Relaxed crystal structures

Ba3Sn2As4 (P21/c), relaxed in r2SCAN+rVV10:
{"group": "P2_1/c", "cell": {"a": 8.075, "b": 19.899, "c": 7.948, "beta": 112.35}, "sites": [["Ba", "4e", 0.2116, 0.1827, 0.0083], ["Ba", "4e", 0.2588, 0.0646, 0.5122], ["Ba", "4e", 0.2623, 0.5604, 0.5068], ["Sn", "4e", 0.2097, 0.6231, 0.0239], ["Sn", "4e", 0.3154, 0.7416, 0.8996], ["As", "4e", 0.0004, 0.5539, 0.7496], ["As", "4e", 0.0357, 0.6827, 0.2153], ["As", "4e", 0.4881, 0.1999, 0.7852], ["As", "4e", 0.4978, 0.5645, 0.246]]}

Ba3ZnGe2 (P21/c), relaxed in r2SCAN+rVV10:
{"group": "P2_1/c", "cell": {"a": 7.924, "b": 11.349, "c": 10.575, "beta": 109.54}, "sites": [["Ba", "4e", 0.2028, 0.0221, 0.3867], ["Ba", "4e", 0.2484, 0.0663, 0.9786], ["Ba", "4e", 0.2935, 0.7246, 0.1858], ["Zn", "4e", 0.2144, 0.1794, 0.6712], ["Ge", "4e", 0.0382, 0.702, 0.3782], ["Ge", "4e", 0.4491, 0.0429, 0.7245]]}

Ba3ZnGe2 (Pnma), relaxed in r2SCAN+rVV10:
{"group": "Pnma", "cell": {"a": 13.02, "b": 4.63, "c": 13.277}, "sites": [["Ba", "4c", 0.3726, 0.25, 0.4378], ["Ba", "4c", 0.0632, 0.25, 0.3783], ["Ba", "4c", 0.1963, 0.25, 0.6904], ["Zn", "4c", 0.1313, 0.25, 0.1266], ["Ge", "4c", 0.4575, 0.25, 0.6786], ["Ge", "4c", 0.304, 0.25, 0.0183]]}

Ba3ZnGe2 (Pnma), relaxed in r2SCAN:
{"group": "Pnma", "cell": {"a": 13.106, "b": 4.648, "c": 13.473}, "sites": [["Ba", "4c", 0.3731, 0.25, 0.4401], ["Ba", "4c", 0.0648, 0.25, 0.3784], ["Ba", "4c", 0.1955, 0.25, 0.6877], ["Zn", "4c", 0.1312, 0.25, 0.1277], ["Ge", "4c", 0.4567, 0.25, 0.6796], ["Ge", "4c", 0.3034, 0.25, 0.0182]]}

Ba3CdGa (Cmcm), relaxed in r2SCAN+rVV10:
{"group": "Cmcm", "cell": {"a": 4.252, "b": 46.135, "c": 4.344}, "sites": [["Ba", "4c", 0, 0.0475, 0.25], ["Ba", "4c", 0, 0.3745, 0.25], ["Ba", "4c", 0, 0.2895, 0.25], ["Cd", "4c", 0, 0.1674, 0.25], ["Ga", "4c", 0, 0.4861, 0.25]]}

Ba4Al3Si5 (P-6m2), relaxed in r2SCAN+rVV10:
{"group": "P-6m2", "cell": {"a": 4.266, "c": 20.525}, "sites": [["Ba", "2g", 0, 0, 0.1264], ["Ba", "2g", 0, 0, 0.3813], ["Al", "1c", "1/3", "2/3", 0], ["Al", "2i", "2/3", "1/3", 0.2519], ["Si", "1d", "1/3", "2/3", 0.5], ["Si", "1e", "2/3", "1/3", 0], ["Si", "1f", "2/3", "1/3", 0.5], ["Si", "2h", "1/3", "2/3", 0.2525]]}
